Relaxed surfaces of Fe2Co2NO3 (Cmm2)

Miller indices refer to the conventional cell with roughly a = 6.4 Å, b = 6.4 Å, c = 4.5 Å. A slab's termination, or an adsorbate's site, needn't be the most stable one. Unless it was free, the lattice is the bulk crystal's, which may come from another functional.

A (201) slab (8 Co, 8 Fe, 4 N and 12 O atoms, net moment 2 μB), relaxed in r2SCAN with the first 16 atoms held:
32
Lattice="6.3185 0 0 3.2519 5.5479 0 0 0 22.6866" pbc="T T F"
Fe 3.288 1.775 9.669
Fe 8.027 4.737 9.741
Co 6.331 1.761 9.768
Co 4.775 4.636 9.81
O 1.66 2.793 10.377
O 4.775 2.768 10.412
O 6.394 5.538 10.418
N 9.555 5.54 10.416
Fe 4.782 2.944 12.34
Fe 3.295 5.53 12.269
Co 7.849 2.842 12.409
Co 6.338 5.515 12.368
O 1.53 0.975 13.012
O 4.734 0.999 12.976
O 3.149 3.745 13.017
N 6.31 3.746 13.015
O 7.843 4.822 6.634
Co 2.787 3.706 7.368
Fe 6.487 3.74 7.363
Fe 1.651 0.983 7.531
Co 4.648 0.8 7.691
O 6.27 1.86 7.729
O 4.773 4.618 7.689
N 3.205 1.962 7.775
Fe 6.327 3.774 14.947
Fe 1.542 1.005 15.026
Co 3.137 3.718 15.019
Co 4.573 1.037 15.055
N 3.09 1.896 15.362
O 6.255 1.916 15.384
O 4.745 4.708 15.438
O 7.88 4.723 15.404

A (100) slab (16 Co, 16 Fe, 8 N and 24 O atoms), relaxed in r2SCAN with the first 24 atoms held:
64
Lattice="6.3391 0 0 0 9.056 0 0 0 26.9254" pbc="T T F"
O 0.113 0.015 11.875
N 3.282 0.021 11.875
Co 1.747 3.457 11.901
Co 4.817 3.457 11.85
O 0.113 4.543 11.875
N 3.282 4.549 11.875
Co 1.747 7.985 11.901
Co 4.817 7.985 11.85
Fe 3.245 1.047 13.419
Fe 3.245 5.575 13.419
Fe 0.263 1.047 13.506
O 4.924 2.217 13.463
O 1.754 2.288 13.463
Fe 0.263 5.575 13.506
O 4.924 6.744 13.463
O 1.754 6.816 13.463
N 0.226 0.021 15.05
O 3.395 0.015 15.05
Co 1.761 3.457 15.025
N 0.226 4.549 15.05
O 3.395 4.543 15.05
Co 1.761 7.985 15.025
Co 5.03 3.457 15.075
Co 5.03 7.985 15.075
O 4.723 2.204 6.95
O 1.585 2.317 7.135
Fe 3.139 1.358 7.352
Fe 6.337 1.389 7.35
N 0.163 0.003 8.593
Co 4.809 3.346 8.608
Co 1.537 3.541 8.633
O 3.171 8.981 8.628
N 0.018 4.357 8.822
O 3.193 4.388 8.767
Co 1.563 8.014 9.106
Co 4.904 8.368 9.131
Fe 6.333 1.064 10.233
Fe 6.264 5.493 10.193
O 4.823 6.825 10.246
Fe 3.319 1.039 10.319
O 1.65 2.187 10.295
O 4.819 2.264 10.318
Fe 3.393 5.475 10.253
O 1.652 6.637 10.329
O 1.856 2.11 16.597
Fe 0.187 5.566 16.607
O 1.857 6.714 16.631
O 5.028 6.793 16.608
Fe 0.115 0.947 16.673
Fe 3.584 0.965 16.733
O 5.025 2.297 16.679
Fe 3.517 5.592 16.693
Co 1.95 3.485 17.823
Co 4.946 3.84 17.793
N 3.49 8.884 18.103
O 0.315 8.916 18.159
O 0.34 4.452 18.297
N 3.349 4.532 18.333
Co 5.038 7.874 18.319
Co 1.971 8.069 18.293
Fe 0.37 5.884 19.574
Fe 3.511 5.917 19.577
O 1.923 6.844 19.789
O 5.126 6.731 19.977

A (021) slab (8 Co, 8 Fe, 4 N and 12 O atoms, net moment 2 μB), relaxed in r2SCAN with the first 16 atoms held:
32
Lattice="6.3185 0 0 3.0808 5.5562 0 0 0 22.6774" pbc="T T F"
O 4.555 2.601 9.665
O 7.67 2.625 9.701
O 6.044 5.407 9.707
N 9.206 5.406 9.705
Fe 7.677 4.491 10.217
Co 4.425 4.52 10.336
Fe 6.184 1.58 10.368
Co 2.908 1.667 10.416
N 2.88 1.649 12.3
O 6.037 1.65 12.302
O 4.425 4.424 12.297
O 7.629 4.4 12.261
Fe 1.352 0.734 12.813
Co 4.418 0.763 12.932
Fe 2.939 3.379 12.963
Co 5.981 3.466 13.012
O 2.982 3.553 7.245
O 1.42 0.829 7.307
O 4.551 0.832 7.262
N 6.088 3.587 7.304
Fe 4.581 2.673 7.64
Co 7.65 2.71 7.613
Fe 6.066 5.431 7.637
Co 9.217 5.394 7.742
O 4.57 0.608 14.967
N 6.091 3.405 14.96
O 2.826 3.48 14.986
Fe 4.475 2.523 15.082
Co 7.48 2.216 15.254
Fe 6.022 5.219 15.273
Co 3.139 5.464 15.36
O 1.586 0.628 16.158

A (111) slab (16 Co, 16 Fe, 8 N and 24 O atoms), relaxed in r2SCAN with the first 32 atoms held:
64
Lattice="6.3185 0 0 0.0142 9.1328 0 0 0 25.2594" pbc="T T F"
Fe 3.117 1.052 10.228
O 1.489 2.291 10.23
Fe 3.124 5.618 10.228
O 1.496 6.857 10.23
Co 6.16 1.096 10.318
O 4.603 2.291 10.274
Co 6.167 5.662 10.318
O 4.61 6.857 10.274
Fe 4.611 3.532 11.759
Fe 4.618 8.099 11.759
O 2.971 0.01 11.859
N 6.132 0.01 11.857
Co 1.359 3.488 11.873
O 2.978 4.577 11.859
N 6.139 4.577 11.857
Co 1.366 8.055 11.873
Fe 6.191 1.057 13.386
O 1.359 2.296 13.432
O 4.562 2.296 13.388
Fe 6.198 5.623 13.386
O 1.366 6.862 13.432
O 4.57 6.862 13.388
Co 2.915 1.101 13.476
Co 2.922 5.667 13.476
Fe 1.366 3.537 14.917
Fe 1.373 8.104 14.917
N 2.887 0.015 15.015
O 6.044 0.015 15.018
Co 4.432 3.493 15.031
N 2.894 4.582 15.015
O 6.051 4.582 15.018
Co 4.44 8.06 15.031
O 4.649 2.391 7.034
O 4.656 6.957 7.034
O 1.485 2.312 7.188
O 1.492 6.879 7.188
Co 3.137 1.42 7.381
Fe 6.186 1.446 7.403
Co 3.144 5.986 7.381
Fe 6.193 6.012 7.403
N 2.981 0.057 8.633
N 2.988 4.624 8.633
O 6.235 4.565 8.649
O 6.242 9.132 8.649
Fe 1.51 3.465 8.656
Co 4.555 3.546 8.714
Fe 1.517 8.031 8.656
Co 4.562 8.112 8.714
O 1.361 2.187 16.472
O 1.368 6.753 16.472
Fe 2.933 1.006 16.604
O 4.445 2.217 16.567
Fe 2.94 5.572 16.604
O 4.452 6.783 16.567
Co 6.008 1.036 16.718
Co 6.015 5.603 16.718
Co 1.174 3.64 17.732
Co 1.181 8.206 17.732
Fe 4.523 3.611 17.882
Fe 4.53 8.177 17.882
O 2.841 4.383 18.106
O 2.848 8.95 18.106
N 6.056 4.461 18.226
N 6.063 9.028 18.226
